Relaxed structures from a DFT study of O on As's site at the As core of the 90° Shockley partial in GaAs (F-43m)

They can include metastable forms and reference structures, such as a clean host or a free molecule. Learned potentials proposed many of the starting structures, and made any amorphous part.

The defect in the dipole's cell (As287Ga288O, charge -1), relaxed in r2SCAN:
576
Lattice="19.6274 -19.6999 0.0151 21.968 19.6999 -0.0305 0 0 16.0337" pbc="T T T"
As 10.975 -10.277 0.009
As 17.965 -10.257 0.005
As 24.878 -10.231 0.006
Ga 20.287 -9.435 0.006
As 20.329 -6.977 0.012
As 27.203 -6.983 0.018
Ga 29.503 -6.191 0.04
Ga 8.598 -6.12 0.01
Ga 15.704 -6.145 0.001
Ga 22.648 -6.148 0.012
As 8.505 -3.661 0.011
As 15.836 -3.686 0
As 22.773 -3.692 0.018
Ga 3.808 -2.867 0.003
Ga 18.198 -2.869 0.01
Ga 25.093 -2.854 0.012
As 18.543 -0.424 0.012
As 25.457 -0.414 -0.004
Ga 1.094 0.413 0.003
Ga 20.868 0.42 0.002
As 28.134 2.83 0.009
As 21.144 2.87 0.01
As 14.359 3.003 -0.004
Ga 30.55 3.505 0.034
Ga 23.476 3.704 0.012
Ga 16.642 3.752 0.008
As 30.602 6.028 0.001
As 16.71 6.189 0.008
As 23.583 6.16 0.006
Ga 32.923 6.923 -0.021
Ga 19.005 6.991 0.003
Ga 25.913 6.975 0.01
As 12.127 9.427 -0.013
As 19.022 9.438 -0.001
As 25.948 9.436 -0.003
Ga 14.415 10.245 0.006
Ga 21.32 10.264 -0.008
Ga 28.277 10.251 0.002
As 14.377 12.693 0.024
As 21.279 12.719 -0.021
As 28.25 12.718 -0.015
Ga 23.582 13.543 -0.022
As 29.568 -3.75 0.056
As 3.439 -0.416 0.067
Ga 7.907 0.399 0.054
Ga 31.853 -2.958 0.223
Ga 13.894 0.619 0.276
As 32.347 -0.576 0.615
Ga 11.647 0.61 1.306
As 34.627 -0.618 1.707
Ga 12.18 -6.054 1.939
As 12.245 -3.57 1.851
Ga 39.217 0.42 1.91
As 10.969 2.933 1.896
Ga 8.7 7.014 1.949
As 16.958 -16.823 1.978
Ga 19.267 -15.992 1.996
As 19.16 -13.538 2.002
As 26.042 -13.504 1.989
Ga 14.459 -12.755 2.004
Ga 21.467 -12.717 2.006
As 14.463 -10.27 2.002
As 21.436 -10.262 2.009
As 28.303 -10.255 1.996
Ga 30.612 -9.505 2.009
Ga 9.818 -9.402 2.017
Ga 16.798 -9.437 2.011
Ga 23.738 -9.431 2.013
As 30.605 -7.082 2.021
As 16.842 -6.968 2.02
As 23.768 -6.98 2.017
As 9.831 -6.906 2.008
Ga 19.181 -6.153 2.018
Ga 26.073 -6.168 2.018
As 5.026 -3.674 2.015
As 19.312 -3.693 2.029
As 26.163 -3.715 2.022
Ga 35.086 -3.019 1.976
Ga 21.651 -2.858 2.02
Ga 28.464 -2.919 2.04
Ga 14.69 -2.809 1.984
As 28.733 -0.465 2.01
As 21.959 -0.409 2.021
Ga 17.511 0.411 2.046
Ga 24.305 0.429 1.989
As 4.234 2.872 1.991
As 17.718 2.87 2.014
As 24.627 2.875 2.017
Ga 34.119 3.553 1.98
Ga 20.023 3.696 2.018
Ga 26.999 3.675 2.027
Ga 6.488 3.755 1.958
Ga 13.211 3.825 1.973
As 27.084 6.14 2.013
As 34.09 6.059 1.979
As 13.266 6.245 2.004
As 20.129 6.152 2.009
Ga 29.444 6.907 2.017
Ga 15.569 6.997 2.005
Ga 22.438 6.984 2.011
As 15.571 9.436 2.006
As 22.473 9.443 2
As 29.468 9.405 1.999
Ga 17.865 10.245 2
Ga 24.788 10.27 2
As 17.823 12.691 1.985
As 24.761 12.731 1.987
Ga 20.107 13.529 1.978
Ga 27.082 13.563 1.993
As 19.993 15.982 1.951
Ga 22.273 16.819 1.957
As 21.921 19.273 1.951
Ga 32.889 -6.297 2.101
Ga 7.346 -2.793 2.057
As 15.217 -0.397 2.068
Ga 4.642 0.422 2.055
As 31.687 2.728 2.113
As 32.851 -3.878 2.211
As 7.028 -0.339 2.198
Ga 31.014 0.333 2.424
As 11.76 -0.36 3.638
Ga 35.677 0.402 3.81
Ga 11.196 -2.751 3.913
As 38.065 -0.431 3.879
Ga 9.855 3.803 3.925
As 9.843 6.235 3.946
As 20.427 -16.825 3.999
Ga 22.721 -15.997 4.011
As 15.67 -13.549 4.001
As 22.612 -13.546 4.011
Ga 17.992 -12.722 4.007
Ga 24.904 -12.722 4.008
As 10.982 -10.268 4.018
As 17.969 -10.262 4.011
As 24.862 -10.275 4.014
Ga 27.158 -9.476 4.006
Ga 13.304 -9.391 3.999
Ga 20.289 -9.441 4.014
As 20.329 -6.984 4.018
As 27.157 -7.044 4.019
As 13.326 -6.901 3.981
Ga 29.466 -6.33 4.022
Ga 22.643 -6.152 4.02
Ga 15.684 -6.11 4.023
Ga 8.676 -6.008 4.02
As 29.453 -3.918 4.022
As 36.234 -3.767 3.992
As 22.764 -3.697 4.025
As 15.784 -3.643 4.037
As 8.701 -3.497 4.025
Ga 3.781 -2.878 4.003
Ga 25.079 -2.873 4.024
Ga 18.169 -2.849 4.032
As 3.429 -0.423 4
As 25.343 -0.42 4.025
Ga 1.105 0.418 3.964
Ga 27.645 0.399 3.978
As 28.145 2.827 4.049
As 35.404 2.848 3.961
As 14.283 2.874 3.963
As 21.155 2.872 4.024
As 7.571 2.999 3.987
Ga 16.579 3.688 4.009
Ga 23.487 3.704 4.023
Ga 37.739 3.691 3.952
As 16.676 6.146 4.011
As 23.597 6.166 4.014
Ga 32.939 6.936 3.994
Ga 12.134 7.02 4.009
Ga 18.979 6.961 4.01
Ga 25.93 6.988 4.015
As 12.127 9.445 4.016
As 19.007 9.413 4
As 25.97 9.457 4.003
Ga 14.439 10.191 4.031
Ga 21.305 10.251 4
Ga 28.309 10.28 4.002
As 21.267 12.707 3.983
As 28.311 12.771 3.99
Ga 16.685 13.484 4
Ga 23.569 13.533 3.984
As 23.452 15.988 3.965
Ga 18.846 16.819 3.952
As 18.527 -0.405 4.097
Ga 14.06 0.398 4.056
Ga 20.876 0.42 4.06
Ga 30.568 3.597 4.108
As 30.598 6.084 4.062
As 14.425 12.614 4.059
Ga 31.67 -3.051 4.213
Ga 8.067 0.609 4.286
As 31.148 -0.656 4.756
Ga 10.307 0.6 5.328
As 28.876 -0.617 5.83
As 34.8 -0.483 5.872
Ga 39.248 0.419 5.892
As 10.937 2.926 5.909
As 21.972 19.285 5.944
As 16.951 -16.826 5.992
Ga 19.263 -15.999 6.005
As 19.157 -13.542 6.014
As 26.039 -13.503 6.027
Ga 14.506 -12.706 6.008
Ga 21.465 -12.723 6.018
As 21.431 -10.267 6.021
As 28.306 -10.257 6.01
As 14.486 -10.237 6
Ga 30.608 -9.478 6.038
Ga 9.819 -9.401 6.024
Ga 16.817 -9.424 6.014
Ga 23.733 -9.44 6.017
As 30.603 -7.051 6.048
As 16.859 -6.964 6.014
As 23.759 -6.991 6.026
As 9.83 -6.907 6.024
Ga 26.065 -6.197 6.027
Ga 12.178 -6.055 6.006
Ga 19.194 -6.15 6.023
As 26.135 -3.752 6.036
As 4.997 -3.701 6.002
As 19.326 -3.694 6.025
As 12.233 -3.566 6.007
Ga 28.436 -3.021 6.013
Ga 21.664 -2.861 6.034
Ga 35.085 -2.947 5.981
Ga 7.304 -2.812 6.006
Ga 4.457 0.411 6.043
As 4.226 2.876 6.005
As 17.694 2.87 6.023
As 24.628 2.882 6.036
Ga 13.228 3.718 5.978
Ga 20.013 3.687 6.022
Ga 26.988 3.691 6.03
Ga 34.236 3.682 6.013
Ga 6.492 3.756 6.016
As 20.121 6.147 6.017
As 34.154 6.147 5.997
As 13.252 6.169 6
As 27.081 6.153 6.028
Ga 8.705 7.005 5.968
Ga 15.552 6.961 6.022
Ga 22.433 6.977 6.014
As 15.572 9.401 6.037
As 22.466 9.436 6.005
As 29.463 9.429 6.021
Ga 17.867 10.219 6.005
Ga 24.782 10.258 6.004
As 17.84 12.664 5.99
As 24.748 12.718 5.99
Ga 20.116 13.529 5.987
Ga 27.067 13.543 5.985
As 20.009 15.986 5.96
Ga 22.288 16.826 5.969
Ga 32.905 -6.305 6.072
As 32.881 -3.879 6.123
Ga 14.648 -2.78 6.064
As 6.742 -0.401 6.089
As 22.008 -0.415 6.055
Ga 17.336 0.421 6.094
Ga 24.334 0.436 6.058
As 31.913 2.815 6.129
Ga 29.432 6.943 6.053
As 14.939 -0.329 6.209
Ga 32.577 0.439 6.385
As 10.195 -0.386 7.639
Ga 35.946 0.393 7.83
Ga 10.815 -2.774 7.912
As 38.237 -0.437 7.933
Ga 9.869 3.776 7.929
As 20.424 -16.825 8.014
Ga 22.717 -15.996 8.02
As 15.679 -13.534 8.016
As 22.621 -13.537 8.023
Ga 18 -12.71 8.022
Ga 24.904 -12.674 8.019
As 10.982 -10.263 8.031
As 17.972 -10.249 8.024
As 24.88 -10.23 8.023
Ga 13.315 -9.421 8.011
Ga 20.293 -9.431 8.027
Ga 27.184 -9.426 8.014
As 20.334 -6.971 8.033
As 27.208 -6.979 8.031
As 13.359 -6.945 7.99
Ga 29.513 -6.183 8.047
Ga 8.597 -6.118 8.027
Ga 15.709 -6.139 8.022
Ga 22.653 -6.145 8.035
As 36.248 -3.803 7.96
As 8.502 -3.66 8.028
As 15.842 -3.682 8.021
As 22.782 -3.686 8.041
Ga 3.808 -2.867 8.02
Ga 18.205 -2.864 8.035
Ga 25.106 -2.858 8.043
As 18.558 -0.42 8.041
As 25.562 -0.42 7.998
Ga 1.093 0.415 8.025
Ga 20.89 0.419 8.045
Ga 27.972 0.408 8.009
As 28.2 2.849 8.016
As 35.441 2.822 7.999
As 7.625 2.882 7.998
As 21.146 2.871 8.032
As 14.357 3.003 8.015
Ga 23.478 3.703 8.035
Ga 37.75 3.706 7.986
Ga 16.64 3.754 8.028
As 9.837 6.212 7.969
As 16.707 6.19 8.029
As 23.583 6.161 8.025
Ga 32.939 6.942 8.01
Ga 12.134 6.994 8.002
Ga 19.002 6.992 8.021
Ga 25.913 6.972 8.029
As 12.128 9.427 8.019
As 19.021 9.438 8.017
As 25.947 9.435 8.014
Ga 14.428 10.212 8.042
Ga 21.318 10.266 8.009
Ga 28.273 10.258 8.017
As 21.278 12.721 7.997
As 28.247 12.724 8
Ga 16.693 13.459 7.989
Ga 23.581 13.545 7.995
As 23.47 16.001 7.981
Ga 18.86 16.798 7.967
As 29.575 -3.73 8.053
As 3.439 -0.415 8.086
Ga 7.902 0.399 8.071
Ga 30.618 3.547 8.127
As 30.615 6.057 8.053
As 14.407 12.649 8.075
Ga 31.905 -3.04 8.174
Ga 13.89 0.619 8.294
As 32.493 -0.661 8.624
Ga 11.643 0.61 9.323
As 34.756 -0.631 9.695
As 12.244 -3.568 9.868
As 10.967 2.933 9.914
As 16.975 -16.82 10.012
Ga 19.28 -15.987 10.022
As 19.167 -13.533 10.025
As 26.046 -13.496 10.008
Ga 14.466 -12.756 10.023
Ga 21.474 -12.711 10.026
As 14.467 -10.269 10.021
As 21.445 -10.255 10.029
As 28.308 -10.238 10.017
Ga 30.612 -9.472 10.034
Ga 9.819 -9.396 10.038
Ga 16.802 -9.434 10.03
Ga 23.748 -9.422 10.032
As 16.848 -6.964 10.04
As 23.784 -6.971 10.037
As 30.605 -7.037 10.05
As 9.831 -6.901 10.027
Ga 26.089 -6.153 10.036
Ga 12.181 -6.052 9.958
Ga 19.188 -6.148 10.039
As 5.023 -3.671 10.034
As 26.189 -3.702 10.046
Ga 35.14 -3.043 9.976
Ga 21.673 -2.851 10.049
Ga 14.69 -2.808 10.002
As 22.034 -0.407 10.045
Ga 24.42 0.418 10.033
Ga 39.25 0.426 9.976
As 4.235 2.876 10.01
As 17.717 2.871 10.031
As 24.645 2.872 10.029
Ga 34.14 3.541 10.018
Ga 20.021 3.7 10.036
Ga 27.014 3.658 10.043
Ga 6.489 3.76 9.976
Ga 13.209 3.824 9.992
As 27.09 6.132 10.025
As 34.1 6.052 10.001
As 13.267 6.244 10.025
As 20.127 6.155 10.027
Ga 29.437 6.939 10.04
Ga 8.703 7.027 9.969
Ga 15.571 6.993 10.034
Ga 22.436 6.987 10.028
As 15.576 9.43 10.046
As 22.471 9.446 10.017
As 29.463 9.428 10.018
Ga 17.869 10.242 10.022
Ga 24.787 10.272 10.016
As 17.83 12.688 10.012
As 24.76 12.733 10.004
Ga 20.113 13.526 10.002
Ga 27.08 13.567 10.01
As 20.001 15.978 9.983
Ga 22.28 16.818 9.984
As 21.944 19.274 9.992
Ga 32.897 -6.284 10.122
As 19.328 -3.687 10.05
Ga 28.494 -2.908 10.065
Ga 7.344 -2.791 10.075
As 28.882 -0.474 10.101
As 15.215 -0.397 10.085
Ga 4.64 0.425 10.076
Ga 17.507 0.412 10.063
As 32.888 -3.851 10.209
As 7.026 -0.337 10.217
As 31.732 2.651 10.187
Ga 31.22 0.17 10.501
As 11.757 -0.36 11.653
Ga 11.194 -2.751 11.93
As 38.041 -0.437 11.916
Ga 35.629 0.364 11.888
Ga 9.856 3.808 11.942
As 20.438 -16.819 12.025
Ga 22.731 -15.986 12.033
As 15.667 -13.556 12.022
As 22.625 -13.531 12.03
Ga 17.991 -12.722 12.027
Ga 24.918 -12.697 12.027
As 10.982 -10.273 12.034
As 17.972 -10.262 12.029
As 24.888 -10.243 12.032
Ga 13.302 -9.395 12.017
Ga 20.294 -9.436 12.032
Ga 27.185 -9.419 12.026
As 20.342 -6.977 12.037
As 27.21 -6.971 12.04
As 13.326 -6.903 11.998
Ga 15.684 -6.111 12.04
Ga 22.66 -6.14 12.041
Ga 8.675 -6.005 12.038
As 36.232 -3.769 12.025
As 22.8 -3.685 12.047
As 8.701 -3.495 12.042
Ga 3.781 -2.877 12.026
Ga 18.17 -2.848 12.046
As 3.434 -0.421 12.028
Ga 1.113 0.422 12.003
As 35.414 2.819 11.989
As 14.284 2.873 11.979
As 21.158 2.872 12.034
As 7.572 3.002 12.005
Ga 16.579 3.687 12.028
Ga 23.492 3.701 12.035
Ga 37.741 3.685 11.98
As 16.679 6.143 12.034
As 9.845 6.241 11.963
As 23.597 6.164 12.026
Ga 32.937 6.93 12.011
Ga 12.134 7.029 12.025
Ga 18.98 6.963 12.029
Ga 25.929 6.985 12.025
As 19.009 9.415 12.022
As 12.126 9.457 12.032
As 25.97 9.456 12.016
Ga 21.307 10.252 12.02
Ga 28.304 10.291 12.02
As 21.269 12.707 12.008
As 28.308 12.779 12.008
Ga 16.684 13.487 12.022
Ga 23.57 13.533 12.005
As 23.452 15.988 11.991
Ga 18.844 16.818 11.98
Ga 29.515 -6.184 12.052
As 29.558 -3.734 12.069
As 15.785 -3.644 12.052
Ga 25.126 -2.851 12.066
Ga 31.773 -2.742 12.119
O 31.77 -0.781 12.092
As 18.534 -0.405 12.104
As 25.497 -0.411 12.075
Ga 14.056 0.398 12.071
Ga 20.888 0.419 12.059
As 28.154 2.839 12.07
Ga 30.547 3.616 12.109
As 30.595 6.096 12.06
Ga 14.432 10.217 12.058
As 14.412 12.648 12.095
Ga 27.874 0.38 12.161
Ga 8.069 0.612 12.303
Ga 10.308 0.602 13.344
As 34.548 -0.509 13.869
Ga 32.013 0.127 13.857
Ga 39.216 0.411 13.927
As 10.939 2.927 13.924
As 16.952 -16.829 14.016
Ga 19.264 -15.996 14.026
As 19.159 -13.539 14.032
As 26.044 -13.495 14.044
Ga 14.47 -12.745 14.023
Ga 21.469 -12.714 14.035
As 14.469 -10.265 14.015
As 21.442 -10.256 14.037
As 28.31 -10.243 14.026
Ga 30.608 -9.455 14.047
Ga 9.818 -9.403 14.038
Ga 16.804 -9.439 14.03
Ga 23.747 -9.418 14.033
As 16.853 -6.975 14.029
As 23.79 -6.964 14.044
As 9.829 -6.909 14.039
Ga 19.189 -6.156 14.037
Ga 12.176 -6.057 14.022
Ga 26.1 -6.141 14.048
As 5 -3.701 14.021
As 19.325 -3.699 14.036
As 12.232 -3.567 14.022
Ga 21.665 -2.863 14.043
Ga 35.055 -2.923 13.997
Ga 7.306 -2.812 14.025
Ga 24.332 0.428 14.044
As 31.805 2.657 14.04
As 4.232 2.88 14.024
As 17.696 2.866 14.037
As 24.623 2.879 14.045
Ga 34.153 3.58 14.004
Ga 13.23 3.718 13.992
Ga 20.015 3.686 14.034
Ga 26.979 3.698 14.049
Ga 6.497 3.762 14.033
As 20.124 6.146 14.032
As 34.112 6.076 14.008
As 13.254 6.169 14.012
As 27.076 6.159 14.039
Ga 8.708 7.016 13.983
Ga 15.551 6.967 14.038
Ga 22.436 6.975 14.029
As 22.469 9.434 14.022
As 29.46 9.432 14.031
Ga 17.866 10.226 14.026
Ga 24.785 10.256 14.019
As 17.834 12.671 14.016
As 24.751 12.715 14.008
Ga 20.111 13.531 14.008
Ga 27.068 13.543 14.005
As 20 15.988 13.989
Ga 22.28 16.827 13.993
As 21.952 19.286 13.969
As 30.594 -7.023 14.062
Ga 32.858 -6.188 14.069
As 26.225 -3.691 14.066
As 32.804 -3.732 14.122
Ga 14.645 -2.782 14.078
Ga 28.529 -2.837 14.082
As 29.172 -0.468 14.092
As 6.748 -0.401 14.107
As 22.004 -0.417 14.051
Ga 4.466 0.415 14.064
Ga 17.333 0.419 14.099
Ga 29.427 6.948 14.055
As 15.57 9.411 14.053
As 14.936 -0.331 14.221
As 10.2 -0.386 15.655
Ga 35.767 0.359 15.821
Ga 10.817 -2.775 15.928
As 38.117 -0.436 15.925
Ga 9.871 3.777 15.944
As 20.426 -16.826 16.03
Ga 22.717 -15.995 16.037
As 15.661 -13.547 16.03
As 22.62 -13.537 16.038
Ga 17.986 -12.718 16.035
Ga 24.902 -12.674 16.035
Ga 13.307 -9.431 16.023
Ga 27.181 -9.428 16.031
As 13.354 -6.953 16.004
As 36.206 -3.784 15.987
Ga 27.833 0.381 15.956
As 35.396 2.806 15.998
As 7.628 2.882 16.014
Ga 37.714 3.692 15.991
As 9.839 6.213 15.981
Ga 12.136 6.993 16.011
Ga 16.672 13.479 16.005
As 23.471 15.999 15.996
Ga 18.823 16.81 15.982
